Relaxed surfaces of SiCdCa (F-43m)

Miller indices refer to the conventional cell with roughly a = 6.7 Å. A slab's termination, or an adsorbate's site, needn't be the most stable one. Unless it was free, the lattice is the bulk crystal's, which may come from another functional.

A (111) slab (4 Ca, 4 Cd and 4 Si atoms), relaxed in r2SCAN+rVV10 with the first 6 atoms held:
12
Lattice="4.6942 0 0 -2.3471 4.0653 0 0 0 28.4348" pbc="T T F"
Cd 0 2.71 11.343
Si 2.347 1.355 12.301
Ca 0 0 13.259
Cd 2.347 1.355 15.176
Si 0 0 16.134
Ca 0 2.71 17.092
Cd 0 0 7.878
Si 0 2.71 8.357
Ca 2.347 1.355 9.439
Cd 0 0 19.001
Si 0 2.71 20.003
Ca 2.347 1.355 20.949

A (110) slab (7 Ca, 7 Cd and 7 Si atoms), relaxed in r2SCAN+rVV10:
21
Lattice="4.6942 0 0 0 6.6386 0 0 0 29.1026" pbc="T T F"
Ca 0 3.234 7.277
Si 2.347 4.985 7.491
Cd 0 6.281 7.919
Si 0 1.743 9.78
Cd 2.347 3.419 9.777
Ca 2.347 0.102 9.925
Cd 0 0.011 12.236
Ca 0 3.343 12.167
Si 2.347 5.008 12.219
Ca 2.347 0.064 14.551
Si 0 1.72 14.551
Cd 2.347 3.386 14.551
Cd 0 0.011 16.867
Ca 0 3.343 16.936
Si 2.347 5.008 16.884
Ca 2.347 0.102 19.177
Si 0 1.743 19.322
Cd 2.347 3.419 19.325
Cd 0 6.281 21.184
Si 2.347 4.985 21.611
Ca 0 3.234 21.826

A (331) slab (10 Ca, 10 Cd and 10 Si atoms), relaxed in r2SCAN+rVV10 with the first 12 atoms held:
30
Lattice="4.6942 0 0 2.3471 10.2308 0 0 0 29.4885" pbc="T T F"
Cd 4.694 1.077 12.079
Si 4.694 9.692 12.46
Ca 2.347 8.077 12.84
Cd 2.347 4.846 13.602
Si 4.694 3.231 13.983
Ca 2.347 1.615 14.363
Cd 4.694 8.615 15.125
Si 2.347 7 15.506
Ca 4.694 5.385 15.886
Cd 4.694 2.154 16.648
Si 2.347 0.538 17.029
Ca 2.347 9.154 17.409
Si 4.694 8.582 7.86
Cd 2.347 9.997 7.944
Ca 2.347 6.877 8.049
Si 4.694 2.208 9.334
Cd 2.347 3.584 9.433
Ca 2.347 0.533 9.822
Cd 4.694 7.572 10.442
Si 2.347 5.963 10.853
Ca 4.694 4.372 11.348
Cd 2.347 5.969 18.224
Si 4.694 4.368 18.605
Ca 2.347 2.722 18.872
Cd 4.694 9.721 19.705
Si 2.347 8.068 20.103
Ca 4.694 6.476 20.596
Cd 4.694 2.765 20.927
Si 2.347 1.567 21.615
Ca 2.347 10.128 22.109

A (211) slab (20 Ca, 20 Cd and 20 Si atoms), relaxed in r2SCAN+rVV10 with the first 24 atoms held:
60
Lattice="4.6942 0 0 0 22.9968 0 0 0 27.2159" pbc="T T F"
Cd 2.347 0 11.575
Si 2.347 2.875 11.575
Ca 2.347 5.749 11.575
Cd 2.347 11.498 11.575
Si 2.347 14.373 11.575
Ca 2.347 17.248 11.575
Ca 0 1.916 12.93
Cd 0 7.666 12.93
Si 0 10.54 12.93
Ca 0 13.415 12.93
Cd 0 19.164 12.93
Si 0 22.039 12.93
Cd 2.347 3.833 14.285
Si 2.347 6.707 14.285
Ca 2.347 9.582 14.285
Cd 2.347 15.331 14.285
Si 2.347 18.206 14.285
Ca 2.347 21.08 14.285
Cd 0 0 15.641
Si 0 2.875 15.641
Ca 0 5.749 15.641
Cd 0 11.498 15.641
Si 0 14.373 15.641
Ca 0 17.248 15.641
Si 0 2.974 7.59
Si 0 14.473 7.59
Ca 2.347 4.834 7.723
Ca 2.347 16.332 7.723
Cd 0 0.215 7.847
Cd 0 11.713 7.847
Si 2.347 10.47 8.742
Si 2.347 21.968 8.742
Ca 2.347 1.837 8.88
Ca 2.347 13.335 8.88
Cd 2.347 7.843 9.153
Cd 2.347 19.342 9.153
Si 0 6.596 9.945
Si 0 18.094 9.945
Cd 0 3.765 10.17
Ca 0 9.6 10.213
Cd 0 15.264 10.17
Ca 0 21.099 10.213
Ca 2.347 2.047 16.894
Ca 2.347 13.545 16.894
Cd 2.347 7.603 17.068
Si 2.347 10.508 17.078
Cd 2.347 19.102 17.068
Si 2.347 22.006 17.078
Si 0 6.659 18.397
Si 0 18.157 18.397
Cd 0 3.646 18.527
Ca 0 9.51 18.507
Cd 0 15.144 18.527
Ca 0 21.008 18.507
Cd 2.347 0.464 19.396
Cd 2.347 11.962 19.396
Si 2.347 2.927 19.759
Ca 2.347 5.721 19.815
Si 2.347 14.425 19.759
Ca 2.347 17.219 19.815
